Relaxed structures from a DFT study of Fe on Ga's site at the threading mixed (a+c) dislocation in GaN (P63mc)

They can include metastable forms and reference structures, such as a clean host or a free molecule. Learned potentials proposed many of the starting structures, and made any amorphous part.

The defect in the dipole's cell (FeGa335N336, net moment 5 μB), relaxed in r2SCAN:
672
Lattice="19.2073 -19.3712 2.4399 18.9034 19.3712 -3.2153 0 0 10.3674" pbc="T T T"
N 16.954 11.995 -1.87
N 21.709 9.214 -1.778
N 20.169 11.984 -1.761
N 23.336 11.995 -1.797
N 15.478 14.843 -1.817
N 18.728 14.768 -1.663
Ga 13.677 10.166 -1.553
N 21.922 14.762 -1.64
Ga 28.04 7.449 -1.512
Ga 26.449 10.163 -1.376
N 20.63 17.535 -1.436
N 17.454 17.57 -1.449
Ga 16.893 10.119 -1.278
Ga 15.338 12.949 -1.321
Ga 24.911 7.425 -1.203
Ga 20.114 10.133 -1.151
Ga 23.298 10.159 -1.183
Ga 24.938 12.915 -1.189
Ga 26.618 4.717 -1.128
Ga 18.546 7.35 -1.141
Ga 21.756 7.388 -1.086
Ga 18.573 12.898 -1.132
Ga 21.774 12.907 -1.093
Ga 17.154 15.698 -1.006
Ga 20.335 4.612 -0.91
Ga 23.51 4.647 -0.936
Ga 20.359 15.671 -0.943
Ga 28.594 2.086 -0.792
Ga 25.461 1.913 -0.688
Ga 19.084 18.45 -0.719
Ga 35.334 0.973 -0.638
Ga 32.19 1.252 -0.62
Ga 19.144 1.821 -0.619
Ga 22.304 1.865 -0.626
Fe 30.329 -0.521 -0.484
N 32.566 4.785 -0.382
Ga 21.062 -0.928 -0.289
Ga 24.223 -0.889 -0.312
Ga 27.364 -0.804 -0.321
N 7.079 4.64 -0.282
Ga 12.851 0.536 -0.126
Ga 34.165 3.782 -0.124
N 10.353 4.575 -0.113
N 8.861 7.396 -0.063
Ga 26.22 -3.63 0.032
Ga 9.883 0.839 0.029
Ga 3.568 0.918 0.046
Ga 6.732 0.911 0.036
N 31.313 -4.391 0.121
N 10.523 10.208 0.1
N 12.118 7.325 0.22
Ga 16.795 -3.801 0.318
Ga 29.495 -3.555 0.257
Ga 5.444 3.694 0.261
Ga 8.654 3.663 0.329
N 29.549 4.801 0.261
Ga 28.024 -6.379 0.364
N 13.715 4.408 0.403
N 27.978 7.471 0.428
N 13.721 10.181 0.42
Ga 7.21 6.468 0.453
Ga 11.926 3.575 0.557
Ga 10.428 6.413 0.639
N 15.328 7.283 0.591
N 26.404 10.184 0.569
N 15.374 12.968 0.646
Ga 31.275 -6.289 0.726
N 12.203 -4.773 0.723
Ga 31.185 4.08 0.699
N 24.889 7.419 0.743
N 16.916 10.123 0.688
Ga 15.399 -6.589 0.832
N 26.591 4.691 0.814
N 18.564 7.33 0.822
N 20.114 10.135 0.806
N 23.277 10.167 0.768
N 18.572 12.916 0.828
N 24.894 12.946 0.759
N 10.642 -7.437 0.879
N 17.13 4.504 0.93
Ga 29.605 6.606 0.878
N 21.759 7.374 0.868
Ga 12.081 9.206 0.866
N 21.749 12.928 0.86
N 33.478 -1.654 0.986
N 23.523 4.621 1.016
Ga 13.672 6.288 1.017
N 17.133 15.726 0.955
N 20.324 15.703 1.014
N 20.363 4.58 1.05
Ga 28.017 9.274 1.056
Ga 13.693 12.058 1.07
N 7.549 -7.387 1.231
Ga 13.846 -4.066 1.184
Ga 33.124 -3.535 1.235
N 28.648 2.01 1.158
Ga 15.275 9.175 1.187
N 19.043 18.492 1.235
Ga 12.275 -6.585 1.331
N 9.225 -4.666 1.263
N 35.356 1.028 1.321
N 32.232 1.334 1.32
N 19.172 1.778 1.341
N 22.336 1.832 1.332
N 25.499 1.873 1.271
Ga 26.5 6.534 1.311
Ga 24.877 9.25 1.338
Ga 16.932 11.982 1.347
N 30.272 -0.54 1.445
N 16.015 1.633 1.356
Ga 28.191 3.838 1.403
Ga 16.951 6.4 1.404
Ga 18.509 9.199 1.402
Ga 23.339 11.992 1.436
Ga 15.448 14.799 1.394
Ga 10.691 -9.241 1.495
N 6.159 -4.608 1.491
Ga 20.189 6.45 1.549
Ga 23.37 6.479 1.519
Ga 21.715 9.225 1.452
Ga 20.156 11.977 1.465
N 11.203 -1.987 1.561
N 24.248 -0.926 1.643
N 27.375 -0.855 1.627
Ga 15.611 3.505 1.592
Ga 18.702 14.744 1.558
Ga 21.902 14.746 1.588
N 8.058 -1.851 1.679
N 14.766 -1.368 1.706
N 17.908 -1.061 1.727
N 21.087 -0.968 1.669
Ga 35.14 -0.857 1.732
Ga 18.813 3.65 1.748
Ga 25.136 3.733 1.684
Ga 9.163 -6.505 1.775
Ga 10.83 -3.825 1.846
N 4.896 -1.833 1.755
N 12.835 0.567 1.804
Ga 21.998 3.697 1.773
N 34.14 3.864 1.81
Ga 17.43 17.534 1.774
Ga 20.602 17.512 1.79
Ga 32.103 -0.583 1.869
N 19.878 -3.753 2.024
N 23.038 -3.713 1.951
N 26.248 -3.673 1.995
N 3.594 0.942 2.002
N 6.757 0.939 1.99
N 9.898 0.881 1.981
Ga 27.159 1.035 1.994
Ga 30.362 1.499 2.028
N 23.069 -14.725 2.121
Ga 7.766 -3.71 2.129
Ga 17.674 0.826 2.108
Ga 20.81 0.908 2.084
Ga 23.973 0.95 2.053
Ga 33.849 2.011 2.119
N 19.899 -14.722 2.188
N 21.626 -6.489 2.192
N 24.82 -6.459 2.176
Ga 4.629 -3.692 2.249
N 29.518 -3.562 2.203
N 5.469 3.719 2.218
N 21.63 -11.981 2.269
N 24.828 -11.969 2.252
N 23.271 -9.225 2.263
N 26.488 -9.197 2.322
N 28.059 -6.399 2.329
N 16.774 -3.885 2.256
Ga 14.656 0.574 2.251
N 8.685 3.698 2.292
N 16.78 -14.658 2.38
N 18.474 -11.969 2.43
N 20.094 -9.248 2.36
N 18.476 -6.54 2.374
Ga 19.56 -1.887 2.444
Ga 22.721 -1.841 2.391
Ga 25.883 -1.791 2.39
Ga 29.042 -1.671 2.377
Ga 12.881 -1.403 2.405
Ga 9.706 -1.005 2.382
Ga 6.521 -0.932 2.447
N 7.233 6.488 2.413
Ga 19.607 -18.452 2.518
Ga 16.395 -2.038 2.534
Ga 3.347 -0.925 2.484
N 11.959 3.595 2.515
N 31.061 3.751 2.516
N 16.938 -9.257 2.618
N 10.464 6.431 2.606
Ga 21.475 -15.685 2.72
N 15.334 -11.936 2.749
N 31.34 -6.291 2.704
Ga 21.496 -4.624 2.694
Ga 24.674 -4.584 2.674
Ga 11.564 1.698 2.713
Ga 2.045 1.846 2.728
Ga 5.212 1.849 2.708
Ga 8.385 1.816 2.722
Ga 18.336 -15.677 2.833
Ga 23.24 -7.371 2.847
N 15.341 -6.562 2.771
Ga 27.931 -4.497 2.806
N 29.543 6.538 2.817
N 12.117 9.199 2.839
Ga 20.062 -12.92 2.939
Ga 23.223 -12.908 2.851
Ga 21.698 -10.154 2.938
Ga 24.876 -10.126 2.913
Ga 26.445 -7.327 2.905
Ga 18.392 -4.685 2.86
Ga 7.099 4.613 2.94
Ga 32.669 4.679 2.863
Ga 28.085 -10.113 3.037
N 13.786 -9.241 3.008
Ga 20.091 -7.411 2.952
N 13.728 -3.783 3.002
N 13.734 6.298 2.995
N 27.968 9.243 2.997
N 13.716 12.069 3.044
Ga 18.553 -10.164 3.117
Ga 29.68 -7.272 3.141
Ga 10.359 4.531 3.099
Ga 16.938 -12.887 3.175
N 12.202 -11.895 3.196
Ga 16.969 -7.441 3.234
N 33.114 -3.532 3.192
Ga 8.851 7.38 3.154
N 15.306 9.173 3.16
N 12.214 -6.529 3.27
Ga 15.319 -4.723 3.328
N 28.092 3.742 3.342
N 26.445 6.488 3.255
N 24.85 9.233 3.284
Ga 10.489 10.196 3.312
N 16.954 11.995 3.314
Ga 15.413 -10.144 3.445
N 10.635 -9.207 3.436
Ga 31.355 -4.42 3.355
N 16.977 6.379 3.371
Ga 12.079 7.3 3.429
N 18.523 9.195 3.364
N 21.709 9.214 3.406
N 20.169 11.984 3.423
N 23.337 11.995 3.387
N 15.479 14.843 3.367
N 15.54 3.519 3.527
Ga 29.696 4.743 3.505
N 20.178 6.426 3.506
N 23.336 6.447 3.47
N 18.728 14.768 3.52
N 21.922 14.762 3.543
Ga 13.83 -12.802 3.591
N 25.068 3.678 3.631
Ga 13.758 4.419 3.641
Ga 13.677 10.167 3.631
Ga 13.84 -7.446 3.668
N 9.104 -6.464 3.718
N 35.108 -0.815 3.684
N 18.768 3.619 3.706
N 21.947 3.654 3.727
Ga 28.04 7.448 3.672
N 20.631 17.535 3.747
N 17.456 17.57 3.733
N 10.736 -3.741 3.782
N 32.081 -0.567 3.807
Ga 15.295 7.291 3.801
Ga 26.449 10.162 3.808
Ga 12.264 -10.108 3.865
Ga 16.893 10.119 3.906
Ga 15.338 12.948 3.862
Ga 12.35 -4.729 3.968
N 20.756 0.858 4.037
N 23.909 0.895 4.009
N 27.087 0.973 3.954
N 30.289 1.36 3.963
Ga 18.546 7.35 4.043
Ga 24.911 7.425 3.981
Ga 20.114 10.133 4.033
Ga 23.298 10.159 4.001
Ga 24.938 12.915 3.994
Ga 10.707 -7.417 4.124
N 7.7 -3.661 4.076
N 17.624 0.786 4.057
N 33.842 2.093 4.067
Ga 17.084 4.555 4.143
Ga 26.617 4.717 4.056
Ga 21.756 7.388 4.098
Ga 18.573 12.898 4.051
Ga 21.774 12.906 4.09
N 4.579 -3.654 4.2
Ga 33.465 -1.728 4.205
N 14.619 0.547 4.184
Ga 23.51 4.647 4.248
Ga 17.155 15.698 4.177
Ga 20.36 15.671 4.241
N 22.67 -1.893 4.346
N 25.837 -1.847 4.346
N 28.972 -1.761 4.329
N 12.827 -1.329 4.341
N 9.648 -0.954 4.342
Ga 20.335 4.612 4.274
N 19.509 -1.941 4.399
N 3.297 -0.883 4.438
N 6.463 -0.885 4.403
Ga 28.588 2.091 4.391
N 19.63 -18.421 4.474
Ga 7.575 -7.386 4.472
Ga 9.254 -4.692 4.506
N 16.392 -2.116 4.485
Ga 35.336 0.974 4.547
Ga 25.461 1.912 4.496
Ga 19.085 18.45 4.465
N 21.447 -4.664 4.646
N 24.647 -4.618 4.634
Ga 32.204 1.265 4.556
Ga 15.99 1.709 4.578
Ga 19.144 1.821 4.565
Ga 22.304 1.865 4.558
N 21.494 -15.661 4.674
Ga 6.152 -4.623 4.726
Ga 30.313 -0.508 4.69
N 11.502 1.781 4.671
N 1.997 1.887 4.682
N 5.169 1.89 4.662
N 8.346 1.864 4.679
N 18.342 -15.643 4.782
N 23.233 -12.891 4.806
N 23.222 -7.387 4.802
N 18.316 -4.742 4.805
N 27.923 -4.545 4.777
Ga 11.15 -2.073 4.794
N 32.565 4.782 4.799
N 20.056 -12.902 4.889
N 21.684 -10.151 4.889
N 24.882 -10.122 4.871
N 20.047 -7.43 4.9
N 26.45 -7.342 4.868
Ga 8.027 -1.885 4.906
Ga 14.737 -1.286 4.943
Ga 17.887 -0.999 4.948
Ga 21.062 -0.928 4.895
Ga 24.223 -0.89 4.872
Ga 27.363 -0.808 4.865
N 7.079 4.641 4.902
N 28.11 -10.112 5.003
Ga 4.867 -1.855 4.983
N 16.909 -12.863 5.116
N 18.518 -10.163 5.062
N 29.715 -7.288 5.115
Ga 12.851 0.536 5.058
Ga 34.168 3.784 5.062
N 10.353 4.575 5.071
N 8.861 7.397 5.121
Ga 18.093 -17.508 5.236
N 16.902 -7.472 5.177
Ga 23.014 -3.679 5.178
Ga 26.217 -3.632 5.217
Ga 9.883 0.839 5.213
Ga 3.568 0.918 5.23
Ga 6.732 0.911 5.22
Ga 23.105 -14.752 5.35
N 15.204 -4.814 5.266
N 31.308 -4.388 5.304
Ga 19.865 -3.713 5.257
N 10.523 10.21 5.283
Ga 19.952 -14.757 5.422
N 15.357 -10.162 5.386
Ga 21.626 -6.463 5.424
Ga 24.803 -6.431 5.403
Ga 29.49 -3.547 5.438
Ga 5.444 3.695 5.444
N 29.55 4.798 5.443
N 12.118 7.325 5.403
N 13.761 -12.847 5.531
Ga 21.661 -11.992 5.502
Ga 24.839 -11.978 5.478
Ga 23.277 -9.216 5.492
Ga 26.475 -9.191 5.544
Ga 28.024 -6.376 5.548
Ga 16.795 -3.801 5.502
Ga 8.654 3.663 5.513
Ga 16.855 -14.71 5.62
Ga 20.121 -9.24 5.596
N 13.766 -7.48 5.608
Ga 18.497 -6.512 5.614
N 13.715 4.409 5.586
Ga 7.21 6.469 5.637
N 27.978 7.47 5.612
N 13.721 10.182 5.604
Ga 18.526 -11.988 5.669
Ga 11.926 3.575 5.74
N 12.202 -10.138 5.805
Ga 10.428 6.413 5.823
N 15.328 7.284 5.774
N 26.405 10.183 5.752
N 15.375 12.968 5.83
Ga 16.985 -9.269 5.859
Ga 31.274 -6.287 5.91
N 12.203 -4.773 5.906
Ga 31.187 4.081 5.889
N 24.89 7.418 5.926
N 16.916 10.123 5.872
N 24.894 12.946 5.943
Ga 15.399 -11.975 5.99
Ga 15.399 -6.59 6.015
N 26.592 4.691 5.998
N 18.564 7.33 6.006
Ga 12.081 9.207 6.049
N 20.114 10.134 5.99
N 23.277 10.167 5.951
N 18.572 12.916 6.011
N 21.749 12.928 6.044
N 10.642 -7.438 6.063
N 17.13 4.504 6.113
Ga 29.605 6.604 6.062
N 21.759 7.374 6.052
N 17.134 15.725 6.138
N 33.488 -1.656 6.166
N 20.363 4.58 6.234
N 23.523 4.621 6.199
Ga 13.672 6.289 6.201
Ga 28.017 9.274 6.24
N 20.325 15.703 6.197
Ga 13.843 -9.271 6.252
N 28.646 2.011 6.339
Ga 13.693 12.058 6.254
Ga 12.271 -11.935 6.439
N 7.549 -7.388 6.415
N 9.225 -4.667 6.446
Ga 13.846 -4.066 6.368
Ga 33.128 -3.534 6.421
Ga 15.275 9.175 6.371
N 19.046 18.492 6.418
Ga 12.275 -6.586 6.514
N 35.355 1.029 6.507
N 32.237 1.351 6.493
N 16.015 1.633 6.539
N 19.172 1.778 6.524
N 22.337 1.832 6.516
N 25.498 1.874 6.455
Ga 26.5 6.534 6.495
Ga 24.877 9.25 6.521
Ga 16.933 11.981 6.53
N 30.302 -0.521 6.614
Ga 28.192 3.838 6.588
Ga 16.951 6.4 6.588
Ga 18.509 9.199 6.586
Ga 21.715 9.225 6.636
Ga 20.157 11.976 6.649
Ga 23.339 11.992 6.62
Ga 15.451 14.798 6.579
Ga 10.691 -9.241 6.678
N 6.159 -4.608 6.674
N 11.203 -1.987 6.745
Ga 20.189 6.45 6.733
Ga 23.37 6.479 6.703
Ga 18.703 14.744 6.742
N 24.251 -0.926 6.827
N 27.386 -0.851 6.815
Ga 15.612 3.505 6.776
Ga 21.902 14.746 6.772
N 8.058 -1.851 6.863
N 4.896 -1.833 6.938
N 14.766 -1.368 6.889
N 17.908 -1.061 6.91
N 21.088 -0.968 6.852
Ga 35.145 -0.856 6.917
Ga 18.813 3.65 6.931
Ga 25.137 3.733 6.868
Ga 9.163 -6.505 6.959
Ga 10.83 -3.825 7.029
Ga 32.124 -0.575 7.045
N 12.835 0.567 6.987
Ga 21.998 3.697 6.956
N 34.143 3.867 6.996
Ga 17.435 17.532 6.959
Ga 20.604 17.511 6.974
N 23.039 -3.713 7.135
N 18.045 -17.458 7.19
N 19.878 -3.753 7.208
N 26.249 -3.672 7.179
N 3.594 0.942 7.185
N 6.757 0.938 7.174
N 9.898 0.881 7.164
Ga 23.974 0.95 7.237
Ga 27.159 1.037 7.178
Ga 30.361 1.482 7.2
N 23.069 -14.725 7.305
Ga 7.766 -3.71 7.313
Ga 17.674 0.826 7.292
Ga 20.811 0.908 7.267
Ga 33.847 2.014 7.307
N 19.9 -14.721 7.372
N 24.829 -11.968 7.436
N 23.271 -9.225 7.446
N 21.626 -6.488 7.376
N 24.82 -6.458 7.36
N 16.774 -3.885 7.439
Ga 4.629 -3.692 7.432
N 29.522 -3.549 7.388
Ga 14.656 0.574 7.435
N 5.469 3.719 7.402
N 21.631 -11.98 7.453
N 20.094 -9.248 7.543
N 26.489 -9.195 7.506
N 28.061 -6.393 7.513
N 8.685 3.698 7.476
N 16.782 -14.657 7.564
N 18.475 -11.969 7.614
N 18.475 -6.54 7.557
Ga 19.561 -1.886 7.627
Ga 22.724 -1.841 7.575
Ga 25.891 -1.789 7.575
Ga 29.07 -1.649 7.558
Ga 12.881 -1.403 7.589
Ga 9.706 -1.005 7.566
Ga 6.521 -0.932 7.63
N 7.233 6.488 7.597
Ga 19.607 -18.453 7.702
Ga 16.395 -2.038 7.718
Ga 3.347 -0.925 7.667
N 11.96 3.595 7.699
N 31.066 3.769 7.703
N 16.937 -9.258 7.801
N 10.464 6.43 7.79
Ga 21.475 -15.685 7.904
N 15.334 -11.937 7.932
N 31.341 -6.288 7.888
Ga 21.497 -4.623 7.878
Ga 24.676 -4.582 7.858
Ga 11.565 1.698 7.897
Ga 2.045 1.846 7.912
Ga 5.212 1.849 7.891
Ga 8.386 1.816 7.906
Ga 18.336 -15.677 8.016
Ga 23.224 -12.908 8.035
Ga 23.241 -7.371 8.031
N 15.34 -6.562 7.954
Ga 18.392 -4.685 8.044
Ga 27.936 -4.488 7.99
Ga 32.672 4.687 8.048
N 29.543 6.54 8.001
N 12.117 9.198 8.022
Ga 20.063 -12.92 8.123
Ga 21.698 -10.154 8.122
Ga 24.876 -10.125 8.096
Ga 20.091 -7.411 8.136
Ga 26.446 -7.324 8.088
Ga 7.1 4.613 8.123
Ga 28.085 -10.112 8.221
N 13.786 -9.241 8.192
N 13.728 -3.783 8.185
N 13.734 6.298 8.179
N 27.968 9.244 8.181
N 13.717 12.068 8.228
Ga 18.553 -10.164 8.301
Ga 29.68 -7.27 8.325
Ga 10.359 4.531 8.283
Ga 8.851 7.38 8.337
N 15.306 9.172 8.343
Ga 16.938 -12.886 8.358
N 12.201 -11.896 8.38
Ga 16.969 -7.441 8.418
N 33.118 -3.532 8.377
N 26.445 6.488 8.439
N 12.214 -6.529 8.454
Ga 15.319 -4.723 8.512
Ga 31.357 -4.417 8.538
N 28.093 3.742 8.527
N 18.523 9.195 8.547
N 24.849 9.233 8.468
Ga 10.49 10.196 8.495
Ga 15.413 -10.144 8.628
N 10.635 -9.208 8.62
N 16.977 6.379 8.554
Ga 12.079 7.299 8.613
N 15.54 3.519 8.711
Ga 29.696 4.744 8.689
N 20.178 6.426 8.69
N 23.336 6.447 8.653
Ga 13.829 -12.803 8.774
N 25.068 3.679 8.815
Ga 13.758 4.419 8.825
Ga 13.839 -7.446 8.851
N 9.104 -6.464 8.902
N 35.117 -0.817 8.869
N 18.768 3.619 8.889
N 21.947 3.654 8.91
Ga 12.264 -10.108 9.049
N 10.736 -3.741 8.965
N 32.098 -0.569 8.97
Ga 15.295 7.291 8.985
N 27.087 0.975 9.138
N 30.295 1.378 9.133
Ga 12.35 -4.729 9.152
N 17.625 0.786 9.241
N 20.756 0.859 9.221
N 23.909 0.896 9.193
Ga 10.707 -7.417 9.307
N 7.7 -3.661 9.259
N 33.832 2.087 9.256
Ga 17.084 4.555 9.326
N 4.579 -3.654 9.384
Ga 33.472 -1.728 9.387
N 14.619 0.547 9.368
N 22.67 -1.892 9.529
N 25.837 -1.845 9.529
N 28.968 -1.769 9.519
N 12.827 -1.329 9.525
N 9.648 -0.954 9.526
N 19.509 -1.94 9.582
N 3.298 -0.883 9.622
N 6.464 -0.885 9.586
N 19.63 -18.421 9.658
Ga 7.575 -7.387 9.655
Ga 9.254 -4.692 9.69
N 16.392 -2.116 9.669
N 21.448 -4.664 9.83
N 24.648 -4.617 9.818
Ga 15.99 1.709 9.761
N 5.169 1.89 9.846
N 21.494 -15.661 9.858
Ga 6.152 -4.624 9.91
N 11.502 1.781 9.855
N 1.997 1.887 9.866
N 8.346 1.864 9.863
N 18.343 -15.643 9.966
N 23.233 -12.891 9.99
N 23.222 -7.386 9.986
N 18.317 -4.742 9.989
N 27.925 -4.548 9.961
Ga 11.151 -2.074 9.978
N 20.056 -12.902 10.072
N 21.685 -10.151 10.073
N 24.882 -10.122 10.054
N 20.048 -7.43 10.083
N 26.45 -7.342 10.051
Ga 8.027 -1.885 10.09
Ga 14.737 -1.286 10.127
Ga 17.887 -0.999 10.132
N 18.519 -10.162 10.246
N 28.11 -10.112 10.187
Ga 4.867 -1.855 10.167
N 16.91 -12.861 10.3
N 29.716 -7.288 10.298
Ga 18.093 -17.507 10.42
N 16.903 -7.471 10.361
N 15.204 -4.813 10.45
Ga 19.865 -3.712 10.441
Ga 23.015 -3.679 10.362
Ga 23.106 -14.752 10.534
Ga 19.953 -14.757 10.606
N 15.359 -10.159 10.57
Ga 21.626 -6.462 10.608
Ga 24.804 -6.431 10.586
N 13.764 -12.841 10.714
Ga 21.661 -11.992 10.686
Ga 24.839 -11.978 10.661
Ga 23.277 -9.215 10.676
Ga 26.475 -9.191 10.728
Ga 16.858 -14.708 10.805
Ga 20.121 -9.239 10.78
N 13.766 -7.48 10.792
Ga 18.498 -6.511 10.798
Ga 18.527 -11.988 10.853
N 12.202 -10.137 10.989
Ga 16.986 -9.268 11.043
Ga 15.401 -11.972 11.174
Ga 13.843 -9.271 11.435
Ga 12.271 -11.934 11.622
N 18.044 -17.458 12.374
